Relaxed surfaces of YMgNi4 (F-43m)

Miller indices refer to the conventional cell with roughly a = 7.0 Å. A slab's termination, or an adsorbate's site, needn't be the most stable one. Unless it was free, the lattice is the bulk crystal's, which may come from another functional.

A (111) slab (4 Mg, 16 Ni and 4 Y atoms), relaxed in RPBE with the first 12 atoms held:
24
Lattice="5.0074 0 0 0 8.673 0 0 0 23.477" pbc="T T F"
Ni 2.504 0.013 10.21
Ni 1.263 2.162 10.21
Ni 3.744 2.162 10.21
Ni 0 4.35 10.21
Ni 1.24 6.498 10.21
Ni 3.767 6.498 10.21
Mg 0 0 11.739
Mg 2.504 4.337 11.739
Ni 2.504 1.446 12.236
Ni 0 5.782 12.236
Y 0 2.891 12.761
Y 2.504 7.228 12.761
Mg 2.504 1.489 7.712
Ni 2.504 7.4 8.246
Ni 0 2.727 8.257
Y 2.504 4.513 8.61
Y 0 8.479 8.601
Ni 0 7.253 14.141
Ni 1.218 0.773 14.207
Ni 3.789 0.773 14.207
Ni 1.241 4.994 14.208
Ni 3.767 4.994 14.208
Ni 2.504 2.89 14.301
Mg 0 2.889 15.714

A (111) slab (4 Mg, 16 Ni and 4 Y atoms), relaxed in RPBE with the first 15 atoms held:
24
Lattice="5.0074 0 0 0 8.673 0 0 0 23.477" pbc="T T F"
Mg 2.504 1.489 6.462
Ni 0 2.727 7.007
Ni 2.504 7.4 6.996
Y 2.504 4.513 7.36
Y 0 8.479 7.351
Ni 2.504 0.013 8.96
Ni 1.263 2.162 8.96
Ni 3.744 2.162 8.96
Ni 0 4.35 8.96
Ni 1.24 6.498 8.96
Ni 3.767 6.498 8.96
Mg 0 0 10.489
Mg 2.504 4.337 10.489
Ni 2.504 1.446 10.986
Ni 0 5.782 10.986
Y 0 2.888 11.467
Y 2.504 7.23 11.686
Ni 0 7.247 12.924
Ni 1.208 0.792 12.963
Ni 3.799 0.792 12.963
Ni 2.504 2.888 13.044
Ni 1.233 4.973 12.964
Ni 3.775 4.973 12.964
Mg 0 2.89 14.444

A (111) slab (4 Mg, 16 Ni and 4 Y atoms), relaxed in RPBE with the first 13 atoms held:
24
Lattice="5.0074 0 0 0 8.673 0 0 0 23.477" pbc="T T F"
Mg 0 2.889 6.513
Ni 2.504 2.89 7.926
Ni 1.218 0.773 8.02
Ni 3.789 0.773 8.02
Ni 1.241 4.994 8.019
Ni 3.767 4.994 8.019
Ni 0 7.253 8.086
Y 0 2.891 9.466
Y 2.504 7.228 9.466
Ni 2.504 1.446 9.991
Ni 0 5.782 9.991
Mg 0 0 10.489
Mg 2.504 4.337 10.489
Ni 2.504 0.027 11.972
Ni 1.276 2.178 12.046
Ni 3.732 2.178 12.046
Ni 0 4.331 12.045
Ni 1.259 6.48 11.977
Ni 3.749 6.48 11.977
Y 2.504 4.515 13.628
Y 0 8.461 13.609
Ni 2.504 7.409 13.942
Ni 0 2.718 13.995
Mg 2.504 1.476 14.524

A (111) slab with H added as an adsorbate (1 H, 4 Mg, 16 Ni and 4 Y atoms), relaxed in RPBE with the first 13 atoms held:
25
Lattice="5.0074 0 0 0 8.673 0 0 0 23.477" pbc="T T F"
Mg 0 2.889 6.513
Ni 2.504 2.89 7.926
Ni 1.218 0.773 8.02
Ni 3.789 0.773 8.02
Ni 1.241 4.994 8.019
Ni 3.767 4.994 8.019
Ni 0 7.253 8.086
Y 0 2.891 9.466
Y 2.504 7.228 9.466
Ni 2.504 1.446 9.991
Ni 0 5.782 9.991
Mg 0 0 10.489
Mg 2.504 4.337 10.489
Ni 1.259 6.489 11.946
Ni 3.748 6.489 11.946
Ni 2.504 0.037 12.005
Ni 1.271 2.172 12.038
Ni 3.736 2.173 12.038
Ni 0 4.337 12.053
Y 0 8.397 13.64
Y 2.504 4.594 13.687
Ni 2.504 7.342 13.948
Ni 0 2.694 13.985
Mg 2.503 1.48 14.459
H 2.505 6.411 15.205

A (111) slab with H added as an adsorbate (1 H, 4 Mg, 16 Ni and 4 Y atoms), relaxed in RPBE with the first 13 atoms held:
25
Lattice="5.0074 0 0 0 8.673 0 0 0 23.477" pbc="T T F"
Mg 0 2.889 6.513
Ni 2.504 2.89 7.926
Ni 1.218 0.773 8.02
Ni 3.789 0.773 8.02
Ni 1.241 4.994 8.019
Ni 3.767 4.994 8.019
Ni 0 7.253 8.086
Y 0 2.891 9.466
Y 2.504 7.228 9.466
Ni 2.504 1.446 9.991
Ni 0 5.782 9.991
Mg 0 0 10.489
Mg 2.504 4.337 10.489
Ni 2.512 0.012 11.934
Ni 1.283 2.16 12.045
Ni 3.733 2.164 12.035
Ni 1.268 6.474 11.968
Ni 3.757 6.483 12.004
Ni 0.006 4.324 12.055
Y 2.502 4.509 13.631
Y 0.028 8.418 13.654
Ni 2.49 7.42 13.948
Ni 4.996 2.671 13.985
Mg 2.506 1.471 14.513
H 1.884 8.05 15.254

A (111) slab with H added as an adsorbate (1 H, 4 Mg, 16 Ni and 4 Y atoms), relaxed in RPBE with the first 15 atoms held:
25
Lattice="5.0074 0 0 0 8.673 0 0 0 23.477" pbc="T T F"
Mg 2.504 1.489 6.462
Ni 0 2.727 7.007
Ni 2.504 7.4 6.996
Y 2.504 4.513 7.36
Y 0 8.479 7.351
Ni 2.504 0.013 8.96
Ni 1.263 2.162 8.96
Ni 3.744 2.162 8.96
Ni 0 4.35 8.96
Ni 1.24 6.498 8.96
Ni 3.767 6.498 8.96
Mg 0 0 10.489
Mg 2.504 4.337 10.489
Ni 2.504 1.446 10.986
Ni 0 5.782 10.986
Y 0 2.889 11.459
Y 2.504 7.239 11.696
Ni 1.231 4.98 12.944
Ni 3.777 4.98 12.944
Ni 0 7.224 12.949
Ni 1.221 0.811 13.007
Ni 3.786 0.811 13.007
Ni 2.504 2.906 13.007
H 0 8.654 13.87
Mg 0 2.951 14.431

A (111) slab with N added as an adsorbate (4 Mg, 1 N, 16 Ni and 4 Y atoms), relaxed in RPBE with the first 15 atoms held:
25
Lattice="5.0074 0 0 0 8.673 0 0 0 23.477" pbc="T T F"
Mg 2.504 1.489 6.462
Ni 0 2.727 7.007
Ni 2.504 7.4 6.996
Y 2.504 4.513 7.36
Y 0 8.479 7.351
Ni 2.504 0.013 8.96
Ni 1.263 2.162 8.96
Ni 3.744 2.162 8.96
Ni 0 4.35 8.96
Ni 1.24 6.498 8.96
Ni 3.767 6.498 8.96
Mg 0 0 10.489
Mg 2.504 4.337 10.489
Ni 2.504 1.446 10.986
Ni 0 5.782 10.986
Y 0 2.897 11.457
Y 2.504 7.21 11.673
Ni 1.245 4.967 12.94
Ni 3.763 4.967 12.94
Ni 2.504 2.904 13.009
Ni 1.268 0.786 13.069
Ni 3.739 0.786 13.069
Ni 0 7.148 13.079
N 0 8.654 14.01
Mg 0 2.984 14.441

A (111) slab with N added as an adsorbate (4 Mg, 1 N, 16 Ni and 4 Y atoms), relaxed in RPBE with the first 15 atoms held:
25
Lattice="5.0074 0 0 0 8.673 0 0 0 23.477" pbc="T T F"
Mg 2.504 1.489 6.462
Ni 0 2.727 7.007
Ni 2.504 7.4 6.996
Y 2.504 4.513 7.36
Y 0 8.479 7.351
Ni 2.504 0.013 8.96
Ni 1.263 2.162 8.96
Ni 3.744 2.162 8.96
Ni 0 4.35 8.96
Ni 1.24 6.498 8.96
Ni 3.767 6.498 8.96
Mg 0 0 10.489
Mg 2.504 4.337 10.489
Ni 2.504 1.446 10.986
Ni 0 5.782 10.986
Y 0 2.887 11.46
Y 2.504 7.219 11.703
Ni 1.21 0.769 12.949
Ni 3.798 0.769 12.949
Ni 2.504 2.876 13.007
Ni 1.271 4.972 13.118
Ni 3.736 4.972 13.118
Ni 0 7.241 13.13
N 0 5.739 14.11
Mg 0 2.842 14.44
